Relaxed structures from a DFT study of a (001) superlattice of rutile TiO2 and HfO2; 7 and 1 cation planes in turn, stress-free

They can include metastable forms, forms that only their symmetry keeps from distorting, and reference structures, such as a clean host or a free molecule. Many lattices were held, and may come from another functional. Learned potentials proposed many of the starting structures, and made any amorphous part.

A crystal, started in the rutile structure (HfTi7O16), loosely relaxed in PBEsol with the lattice free:
{"group": "C2/m", "cell": {"a": 6.575, "b": 6.515, "c": 11.908, "beta": 90.01}, "sites": [["Hf", "2b", 0, 0.5, 0], ["O", "4i", 0.1868, 0, 0.9998], ["O", "4i", 0.193, 0, 0.2532], ["O", "4i", 0.1949, 0, 0.4996], ["O", "4i", 0.1956, 0, 0.7468], ["O", "8j", 0.0014, 0.2998, 0.8656], ["O", "8j", 0.0016, 0.3048, 0.6225], ["Ti", "2d", 0, 0.5, 0.5], ["Ti", "4i", 0.0133, 0, 0.8711], ["Ti", "4i", 0.0138, 0, 0.6232], ["Ti", "4i", 0.0214, 0.5, 0.7445]]}

A crystal, started in the rutile structure (HfTi7O16), relaxed in PBEsol with the lattice free:
{"group": "Pmna", "cell": {"a": 6.51, "b": 11.911, "c": 6.584}, "sites": [["Hf", "2d", 0, 0.5, 0], ["O", "4h", 0, 0.0004, 0.6949], ["O", "4h", 0, 0.2465, 0.6935], ["O", "4h", 0, 0.247, 0.3053], ["O", "4h", 0, 0.4991, 0.313], ["O", "8i", 0.1952, 0.1225, 0.9999], ["O", "8i", 0.2002, 0.3655, 0.9986], ["Ti", "2a", 0, 0, 0], ["Ti", "4h", 0, 0.123, 0.4851], ["Ti", "4h", 0, 0.2445, 0.9764], ["Ti", "4h", 0, 0.3711, 0.4855]]}

A crystal, started in the rutile structure (HfTi7O16), relaxed in r2SCAN+rVV10 with the lattice free:
{"group": "Pmna", "cell": {"a": 6.503, "b": 11.951, "c": 6.562}, "sites": [["Hf", "2d", 0, 0.5, 0], ["O", "4h", 0, 0.0001, 0.6952], ["O", "4h", 0, 0.2466, 0.6942], ["O", "4h", 0, 0.247, 0.3047], ["O", "4h", 0, 0.4992, 0.3131], ["O", "8i", 0.1954, 0.1226, 0.9999], ["O", "8i", 0.2002, 0.3658, 0.9988], ["Ti", "2a", 0, 0, 0], ["Ti", "4h", 0, 0.1233, 0.4871], ["Ti", "4h", 0, 0.2446, 0.9807], ["Ti", "4h", 0, 0.3711, 0.4881]]}

A crystal, started in the rutile structure (HfTi7O16), relaxed in LDA with the lattice free:
{"group": "Pmna", "cell": {"a": 6.463, "b": 11.826, "c": 6.506}, "sites": [["Hf", "2d", 0, 0.5, 0], ["O", "4h", 0, 0.0006, 0.6955], ["O", "4h", 0, 0.2466, 0.6942], ["O", "4h", 0, 0.2469, 0.3037], ["O", "4h", 0, 0.4998, 0.3134], ["O", "8i", 0.1958, 0.1225, 0.0002], ["O", "8i", 0.2006, 0.3654, 0.9994], ["Ti", "2a", 0, 0, 0], ["Ti", "4h", 0, 0.1233, 0.4899], ["Ti", "4h", 0, 0.2444, 0.9846], ["Ti", "4h", 0, 0.371, 0.4899]]}
